Relaxed structures from a DFT study of the reaction SiHCl(g) + H* → SiH2Cl* (insertion in a surface bond) at a surface C atom at a step's edge on H-covered 4H-SiC(0001) with bilayer steps

They can include metastable forms and reference structures, such as a clean host or a free molecule. Learned potentials proposed many of the starting structures, and made any amorphous part.

A slab (C80ClH65Si81), relaxed in r2SCAN+rVV10 with the first 96 atoms held:
227
Lattice="12.2996 0 0 0 21.3035 0 0 0 22.5" pbc="T T F"
H 0 1.775 6
H 3.075 1.775 6
H 6.15 1.775 6
H 9.225 1.775 6
H 1.537 4.438 6
H 4.612 4.438 6
H 7.687 4.438 6
H 10.762 4.438 6
H 0 7.101 6
H 3.075 7.101 6
H 6.15 7.101 6
H 9.225 7.101 6
H 1.537 9.764 6
H 4.612 9.764 6
H 7.687 9.764 6
H 10.762 9.764 6
H 0 12.427 6
H 3.075 12.427 6
H 6.15 12.427 6
H 9.225 12.427 6
H 1.537 15.09 6
H 4.612 15.09 6
H 7.687 15.09 6
H 10.762 15.09 6
H 0 17.753 6
H 3.075 17.753 6
H 6.15 17.753 6
H 9.225 17.753 6
H 1.537 20.416 6
H 4.612 20.416 6
H 7.687 20.416 6
H 10.762 20.416 6
C 0 1.775 7.08
C 3.075 1.775 7.08
C 6.15 1.775 7.08
C 9.225 1.775 7.08
C 1.537 4.438 7.08
C 4.612 4.438 7.08
C 7.687 4.438 7.08
C 10.762 4.438 7.08
C 0 7.101 7.08
C 3.075 7.101 7.08
C 6.15 7.101 7.08
C 9.225 7.101 7.08
C 1.537 9.764 7.08
C 4.612 9.764 7.08
C 7.687 9.764 7.08
C 10.762 9.764 7.08
C 0 12.427 7.08
C 3.075 12.427 7.08
C 6.15 12.427 7.08
C 9.225 12.427 7.08
C 1.537 15.09 7.08
C 4.612 15.09 7.08
C 7.687 15.09 7.08
C 10.762 15.09 7.08
C 0 17.753 7.08
C 3.075 17.753 7.08
C 6.15 17.753 7.08
C 9.225 17.753 7.08
C 1.537 20.416 7.08
C 4.612 20.416 7.08
C 7.687 20.416 7.08
C 10.762 20.416 7.08
Si 0 0 7.707
Si 3.075 0 7.707
Si 6.15 0 7.707
Si 9.225 0 7.707
Si 1.537 2.663 7.707
Si 4.612 2.663 7.707
Si 7.687 2.663 7.707
Si 10.762 2.663 7.707
Si 0 5.326 7.707
Si 3.075 5.326 7.707
Si 6.15 5.326 7.707
Si 9.225 5.326 7.707
Si 1.537 7.989 7.707
Si 4.612 7.989 7.707
Si 7.687 7.989 7.707
Si 10.762 7.989 7.707
Si 0 10.652 7.707
Si 3.075 10.652 7.707
Si 6.15 10.652 7.707
Si 9.225 10.652 7.707
Si 1.537 13.315 7.707
Si 4.612 13.315 7.707
Si 7.687 13.315 7.707
Si 10.762 13.315 7.707
Si 0 15.978 7.707
Si 3.075 15.978 7.707
Si 6.15 15.978 7.707
Si 9.225 15.978 7.707
Si 1.537 18.641 7.707
Si 4.612 18.641 7.707
Si 7.687 18.641 7.707
Si 10.762 18.641 7.707
C 0 0.007 9.546
C 3.075 0.007 9.546
C 6.15 0.007 9.546
C 9.225 0.007 9.546
C 1.537 2.65 9.578
C 10.762 2.65 9.578
C 4.613 2.651 9.579
C 7.687 2.65 9.579
C 0 5.298 9.601
C 3.075 5.297 9.6
C 6.15 5.297 9.603
C 9.225 5.297 9.601
C 1.537 7.969 9.602
C 4.612 7.969 9.604
C 7.688 7.967 9.601
C 10.762 7.969 9.603
C 0 10.645 9.607
C 3.075 10.645 9.611
C 6.149 10.643 9.61
C 9.226 10.645 9.608
C 1.538 13.32 9.595
C 4.613 13.32 9.595
C 7.687 13.32 9.595
C 10.762 13.32 9.595
C 0 15.994 9.6
C 3.075 15.995 9.599
C 6.15 15.995 9.6
C 9.225 15.994 9.6
C 1.537 18.677 9.649
C 4.612 18.677 9.649
C 7.687 18.677 9.649
C 10.762 18.677 9.649
Si 0 1.756 10.172
Si 3.075 1.757 10.172
Si 6.15 1.757 10.173
Si 9.225 1.757 10.172
Si 1.537 4.4 10.23
Si 4.611 4.401 10.231
Si 7.689 4.4 10.231
Si 10.763 4.4 10.23
Si 0 7.067 10.234
Si 3.073 7.066 10.233
Si 6.15 7.066 10.226
Si 9.227 7.066 10.233
Si 1.536 9.745 10.243
Si 4.611 9.746 10.244
Si 7.69 9.745 10.234
Si 10.763 9.745 10.244
Si 0 12.429 10.207
Si 3.076 12.431 10.209
Si 6.15 12.43 10.212
Si 9.224 12.43 10.209
Si 1.538 15.101 10.214
Si 4.612 15.101 10.214
Si 7.687 15.1 10.216
Si 10.762 15.101 10.215
Si 0 17.772 10.245
Si 3.075 17.772 10.245
Si 6.15 17.771 10.245
Si 9.224 17.771 10.245
Si 1.538 20.497 10.258
Si 4.613 20.497 10.258
Si 7.687 20.497 10.258
Si 10.762 20.497 10.257
H 0 12.461 11.698
H 3.077 12.462 11.701
H 6.149 12.457 11.702
H 9.223 12.46 11.7
H 1.538 15.093 11.704
H 4.61 15.098 11.703
H 7.686 15.09 11.706
H 10.762 15.093 11.705
H 0 17.736 11.736
H 3.075 17.735 11.736
H 6.15 17.736 11.736
H 9.225 17.736 11.736
C 0 1.588 12.048
C 3.075 1.589 12.048
C 6.15 1.589 12.048
C 9.225 1.589 12.048
C 1.537 4.294 12.117
C 4.613 4.296 12.119
C 7.687 4.296 12.118
C 10.763 4.295 12.117
C 0 6.994 12.121
C 3.074 6.992 12.118
C 6.15 6.992 12.124
C 9.226 6.993 12.12
C 1.536 9.638 12.116
C 4.608 9.638 12.134
C 7.694 9.637 12.111
C 10.763 9.638 12.118
Si 1.538 0.52 12.347
Si 4.612 0.52 12.348
Si 7.687 0.52 12.348
Si 10.762 0.52 12.347
H 7.676 10.649 12.537
H 1.539 10.651 12.542
H 10.761 10.652 12.544
H 4.628 10.651 12.561
Si 0 3.363 12.72
Si 3.074 3.364 12.72
Si 6.15 3.364 12.721
Si 9.226 3.364 12.72
Si 1.536 6.086 12.734
Si 4.606 6.086 12.736
Si 7.694 6.085 12.736
Si 10.764 6.086 12.735
Si 6.156 8.775 12.682
Si 0 8.772 12.751
Si 3.064 8.766 12.757
Si 9.23 8.77 12.752
H 1.538 21.203 13.699
H 4.612 21.204 13.699
H 7.688 21.204 13.699
H 10.761 21.203 13.698
H 0 3.352 14.209
H 3.074 3.353 14.21
H 6.15 3.354 14.211
H 9.225 3.353 14.21
H 1.54 6.094 14.225
H 4.614 6.103 14.227
H 7.686 6.098 14.227
H 10.762 6.095 14.226
H 6.289 8.705 14.246
H 0.001 8.775 14.24
H 3.041 8.753 14.242
H 9.219 8.774 14.24
Cl 6.341 11.561 14.75
H 4.764 9.53 15.671
Si 6.28 9.66 15.74

A slab (C80ClH65Si81), relaxed in r2SCAN+rVV10 with the first 96 atoms held:
227
Lattice="12.2996 0 0 0 21.3035 0 0 0 22.5" pbc="T T F"
H 0 1.775 6
H 3.075 1.775 6
H 6.15 1.775 6
H 9.225 1.775 6
H 1.537 4.438 6
H 4.612 4.438 6
H 7.687 4.438 6
H 10.762 4.438 6
H 0 7.101 6
H 3.075 7.101 6
H 6.15 7.101 6
H 9.225 7.101 6
H 1.537 9.764 6
H 4.612 9.764 6
H 7.687 9.764 6
H 10.762 9.764 6
H 0 12.427 6
H 3.075 12.427 6
H 6.15 12.427 6
H 9.225 12.427 6
H 1.537 15.09 6
H 4.612 15.09 6
H 7.687 15.09 6
H 10.762 15.09 6
H 0 17.753 6
H 3.075 17.753 6
H 6.15 17.753 6
H 9.225 17.753 6
H 1.537 20.416 6
H 4.612 20.416 6
H 7.687 20.416 6
H 10.762 20.416 6
C 0 1.775 7.08
C 3.075 1.775 7.08
C 6.15 1.775 7.08
C 9.225 1.775 7.08
C 1.537 4.438 7.08
C 4.612 4.438 7.08
C 7.687 4.438 7.08
C 10.762 4.438 7.08
C 0 7.101 7.08
C 3.075 7.101 7.08
C 6.15 7.101 7.08
C 9.225 7.101 7.08
C 1.537 9.764 7.08
C 4.612 9.764 7.08
C 7.687 9.764 7.08
C 10.762 9.764 7.08
C 0 12.427 7.08
C 3.075 12.427 7.08
C 6.15 12.427 7.08
C 9.225 12.427 7.08
C 1.537 15.09 7.08
C 4.612 15.09 7.08
C 7.687 15.09 7.08
C 10.762 15.09 7.08
C 0 17.753 7.08
C 3.075 17.753 7.08
C 6.15 17.753 7.08
C 9.225 17.753 7.08
C 1.537 20.416 7.08
C 4.612 20.416 7.08
C 7.687 20.416 7.08
C 10.762 20.416 7.08
Si 0 0 7.707
Si 3.075 0 7.707
Si 6.15 0 7.707
Si 9.225 0 7.707
Si 1.537 2.663 7.707
Si 4.612 2.663 7.707
Si 7.687 2.663 7.707
Si 10.762 2.663 7.707
Si 0 5.326 7.707
Si 3.075 5.326 7.707
Si 6.15 5.326 7.707
Si 9.225 5.326 7.707
Si 1.537 7.989 7.707
Si 4.612 7.989 7.707
Si 7.687 7.989 7.707
Si 10.762 7.989 7.707
Si 0 10.652 7.707
Si 3.075 10.652 7.707
Si 6.15 10.652 7.707
Si 9.225 10.652 7.707
Si 1.537 13.315 7.707
Si 4.612 13.315 7.707
Si 7.687 13.315 7.707
Si 10.762 13.315 7.707
Si 0 15.978 7.707
Si 3.075 15.978 7.707
Si 6.15 15.978 7.707
Si 9.225 15.978 7.707
Si 1.537 18.641 7.707
Si 4.612 18.641 7.707
Si 7.687 18.641 7.707
Si 10.762 18.641 7.707
C 0 0.006 9.546
C 3.075 0.006 9.546
C 6.15 0.006 9.546
C 9.225 0.006 9.546
C 1.538 2.649 9.578
C 4.612 2.649 9.578
C 7.687 2.649 9.578
C 10.763 2.65 9.578
C 0.001 5.297 9.6
C 3.075 5.298 9.6
C 6.15 5.297 9.6
C 9.225 5.297 9.6
C 1.539 7.969 9.601
C 4.612 7.968 9.6
C 7.688 7.968 9.602
C 10.763 7.968 9.602
C 0 10.644 9.607
C 3.076 10.648 9.621
C 6.15 10.644 9.608
C 9.225 10.645 9.608
C 1.534 13.322 9.604
C 4.614 13.323 9.599
C 7.686 13.321 9.595
C 10.76 13.322 9.591
C 3.075 15.994 9.6
C 6.152 15.996 9.595
C 9.225 15.994 9.6
C 12.298 15.995 9.597
C 1.538 18.676 9.649
C 4.612 18.676 9.649
C 7.688 18.677 9.649
C 10.762 18.677 9.649
Si 0 1.756 10.172
Si 3.075 1.756 10.172
Si 6.15 1.756 10.172
Si 9.225 1.756 10.172
Si 1.538 4.4 10.23
Si 4.612 4.401 10.23
Si 7.688 4.4 10.23
Si 10.762 4.401 10.23
Si 0 7.066 10.234
Si 3.076 7.066 10.235
Si 6.151 7.065 10.234
Si 9.225 7.066 10.234
Si 1.532 9.742 10.247
Si 4.619 9.74 10.249
Si 7.689 9.743 10.245
Si 10.761 9.743 10.245
Si 3.074 12.437 10.169
Si 6.154 12.425 10.211
Si 9.224 12.428 10.206
Si 12.289 12.425 10.209
Si 1.534 15.109 10.219
Si 4.617 15.11 10.214
Si 7.687 15.102 10.214
Si 10.762 15.101 10.214
Si 0 17.772 10.245
Si 3.075 17.773 10.247
Si 6.15 17.773 10.244
Si 9.225 17.772 10.245
Si 1.538 20.497 10.258
Si 4.613 20.497 10.258
Si 7.688 20.497 10.258
Si 10.762 20.497 10.258
H 3.133 12.503 11.737
H 6.144 12.461 11.702
H 9.226 12.464 11.698
H 12.279 12.459 11.697
H 1.522 15.096 11.705
H 4.637 15.099 11.697
H 7.683 15.094 11.704
H 10.764 15.09 11.704
H 3.075 17.733 11.738
H 6.149 17.731 11.735
H 9.225 17.735 11.736
H 12.298 17.734 11.736
C 0 1.588 12.048
C 3.075 1.588 12.048
C 6.15 1.587 12.048
C 9.225 1.587 12.048
C 1.538 4.294 12.117
C 4.612 4.294 12.116
C 7.688 4.293 12.116
C 10.763 4.293 12.116
C 0.001 6.991 12.12
C 3.075 6.993 12.121
C 6.152 6.988 12.12
C 9.226 6.992 12.12
C 1.537 9.633 12.118
C 4.619 9.625 12.115
C 7.688 9.635 12.119
C 10.764 9.635 12.119
Si 1.538 0.519 12.348
Si 4.613 0.519 12.347
Si 7.688 0.519 12.347
Si 10.762 0.519 12.347
H 1.508 10.648 12.54
H 7.685 10.648 12.546
H 10.766 10.649 12.544
H 4.618 10.633 12.557
Si 0 3.364 12.719
Si 3.075 3.363 12.719
Si 6.15 3.364 12.719
Si 9.226 3.363 12.719
Si 1.539 6.085 12.735
Si 4.613 6.085 12.734
Si 7.689 6.084 12.734
Si 10.763 6.085 12.734
Si 0 8.766 12.751
Si 3.079 8.772 12.753
Si 6.153 8.764 12.751
Si 9.226 8.77 12.751
H 1.545 12.635 13.437
Si 3.055 12.616 13.673
H 1.538 21.201 13.698
H 4.612 21.201 13.697
H 7.688 21.2 13.697
H 10.762 21.201 13.698
Cl 3.227 14.662 14.105
H 0 3.352 14.209
H 3.075 3.352 14.209
H 6.15 3.352 14.209
H 9.226 3.351 14.209
H 1.538 6.093 14.226
H 4.613 6.093 14.225
H 7.689 6.092 14.225
H 10.763 6.093 14.225
H 0.002 8.771 14.241
H 3.076 8.773 14.242
H 6.152 8.767 14.241
H 9.227 8.772 14.24

A slab (C80ClH65Si81), relaxed in r2SCAN+rVV10 with the first 96 atoms held:
227
Lattice="12.2996 0 0 0 21.3035 0 0 0 22.5" pbc="T T F"
H 0 1.775 6
H 3.075 1.775 6
H 6.15 1.775 6
H 9.225 1.775 6
H 1.537 4.438 6
H 4.612 4.438 6
H 7.687 4.438 6
H 10.762 4.438 6
H 0 7.101 6
H 3.075 7.101 6
H 6.15 7.101 6
H 9.225 7.101 6
H 1.537 9.764 6
H 4.612 9.764 6
H 7.687 9.764 6
H 10.762 9.764 6
H 0 12.427 6
H 3.075 12.427 6
H 6.15 12.427 6
H 9.225 12.427 6
H 1.537 15.09 6
H 4.612 15.09 6
H 7.687 15.09 6
H 10.762 15.09 6
H 0 17.753 6
H 3.075 17.753 6
H 6.15 17.753 6
H 9.225 17.753 6
H 1.537 20.416 6
H 4.612 20.416 6
H 7.687 20.416 6
H 10.762 20.416 6
C 0 1.775 7.08
C 3.075 1.775 7.08
C 6.15 1.775 7.08
C 9.225 1.775 7.08
C 1.537 4.438 7.08
C 4.612 4.438 7.08
C 7.687 4.438 7.08
C 10.762 4.438 7.08
C 0 7.101 7.08
C 3.075 7.101 7.08
C 6.15 7.101 7.08
C 9.225 7.101 7.08
C 1.537 9.764 7.08
C 4.612 9.764 7.08
C 7.687 9.764 7.08
C 10.762 9.764 7.08
C 0 12.427 7.08
C 3.075 12.427 7.08
C 6.15 12.427 7.08
C 9.225 12.427 7.08
C 1.537 15.09 7.08
C 4.612 15.09 7.08
C 7.687 15.09 7.08
C 10.762 15.09 7.08
C 0 17.753 7.08
C 3.075 17.753 7.08
C 6.15 17.753 7.08
C 9.225 17.753 7.08
C 1.537 20.416 7.08
C 4.612 20.416 7.08
C 7.687 20.416 7.08
C 10.762 20.416 7.08
Si 0 0 7.707
Si 3.075 0 7.707
Si 6.15 0 7.707
Si 9.225 0 7.707
Si 1.537 2.663 7.707
Si 4.612 2.663 7.707
Si 7.687 2.663 7.707
Si 10.762 2.663 7.707
Si 0 5.326 7.707
Si 3.075 5.326 7.707
Si 6.15 5.326 7.707
Si 9.225 5.326 7.707
Si 1.537 7.989 7.707
Si 4.612 7.989 7.707
Si 7.687 7.989 7.707
Si 10.762 7.989 7.707
Si 0 10.652 7.707
Si 3.075 10.652 7.707
Si 6.15 10.652 7.707
Si 9.225 10.652 7.707
Si 1.537 13.315 7.707
Si 4.612 13.315 7.707
Si 7.687 13.315 7.707
Si 10.762 13.315 7.707
Si 0 15.978 7.707
Si 3.075 15.978 7.707
Si 6.15 15.978 7.707
Si 9.225 15.978 7.707
Si 1.537 18.641 7.707
Si 4.612 18.641 7.707
Si 7.687 18.641 7.707
Si 10.762 18.641 7.707
C 0 0.007 9.546
C 3.075 0.007 9.546
C 6.15 0.007 9.546
C 9.225 0.007 9.546
C 7.687 2.65 9.578
C 10.762 2.65 9.578
C 1.538 2.65 9.579
C 4.612 2.651 9.579
C 0 5.297 9.601
C 3.075 5.297 9.603
C 6.15 5.297 9.601
C 9.225 5.298 9.601
C 1.537 7.968 9.601
C 4.613 7.969 9.604
C 7.687 7.969 9.602
C 10.762 7.969 9.602
C -0.001 10.645 9.607
C 3.075 10.643 9.609
C 6.15 10.644 9.611
C 9.225 10.645 9.607
C 1.538 13.32 9.595
C 4.612 13.32 9.595
C 7.687 13.32 9.595
C 10.762 13.32 9.595
C 0 15.994 9.6
C 3.075 15.995 9.6
C 6.15 15.995 9.6
C 9.225 15.995 9.6
C 1.538 18.677 9.649
C 4.612 18.677 9.649
C 7.687 18.677 9.649
C 10.762 18.677 9.649
Si 0 1.757 10.172
Si 3.075 1.757 10.173
Si 6.15 1.757 10.172
Si 9.225 1.756 10.172
Si 1.536 4.4 10.231
Si 4.614 4.401 10.231
Si 7.688 4.401 10.23
Si 10.762 4.4 10.23
Si 3.075 7.066 10.226
Si 6.152 7.066 10.233
Si 9.225 7.067 10.234
Si 12.298 7.066 10.233
Si 1.535 9.746 10.234
Si 4.614 9.746 10.243
Si 7.689 9.745 10.244
Si 10.761 9.746 10.244
Si 0.001 12.43 10.209
Si 3.075 12.43 10.211
Si 6.149 12.43 10.209
Si 9.225 12.429 10.207
Si 1.538 15.1 10.216
Si 4.612 15.1 10.215
Si 7.687 15.101 10.215
Si 10.762 15.101 10.215
Si 0 17.771 10.245
Si 3.075 17.771 10.245
Si 6.15 17.771 10.245
Si 9.225 17.772 10.245
Si 1.538 20.497 10.258
Si 4.612 20.497 10.258
Si 7.687 20.497 10.258
Si 10.762 20.497 10.257
H 0.001 12.46 11.7
H 3.075 12.458 11.701
H 6.149 12.462 11.7
H 9.225 12.461 11.698
H 1.539 15.09 11.706
H 4.613 15.094 11.705
H 7.687 15.093 11.705
H 10.762 15.093 11.705
H 0 17.736 11.736
H 3.075 17.736 11.736
H 6.15 17.736 11.736
H 9.225 17.736 11.736
C 0 1.589 12.048
C 3.075 1.589 12.048
C 6.15 1.589 12.048
C 9.225 1.588 12.048
C 1.538 4.296 12.118
C 4.612 4.297 12.119
C 7.688 4.294 12.117
C 10.762 4.295 12.117
C -0.001 6.993 12.12
C 3.074 6.993 12.125
C 6.151 6.993 12.119
C 9.225 6.994 12.121
C 1.531 9.638 12.111
C 4.617 9.639 12.134
C 7.69 9.638 12.117
C 10.763 9.639 12.118
Si 1.538 0.52 12.348
Si 4.612 0.52 12.348
Si 7.687 0.52 12.347
Si 10.762 0.52 12.347
H 1.548 10.65 12.536
H 7.687 10.651 12.543
H 10.765 10.652 12.544
H 4.598 10.653 12.558
Si -0.001 3.364 12.72
Si 3.075 3.364 12.721
Si 6.151 3.364 12.72
Si 9.225 3.364 12.719
Si 1.531 6.085 12.737
Si 4.619 6.087 12.736
Si 7.689 6.086 12.734
Si 10.761 6.086 12.735
Si 3.07 8.777 12.681
Si 6.161 8.767 12.757
Si 9.226 8.772 12.751
Si 12.295 8.77 12.751
H 1.538 21.204 13.699
H 4.612 21.204 13.699
H 7.687 21.204 13.699
H 10.762 21.203 13.699
H 0 3.353 14.21
H 3.075 3.353 14.211
H 6.151 3.353 14.21
H 9.225 3.352 14.209
H 1.538 6.099 14.228
H 4.611 6.103 14.228
H 7.687 6.093 14.225
H 10.764 6.095 14.226
H 2.949 8.714 14.247
H 0.006 8.773 14.239
H 6.182 8.756 14.242
H 9.229 8.774 14.24
Cl 2.884 11.576 14.747
H 4.452 9.541 15.671
Si 2.937 9.675 15.741
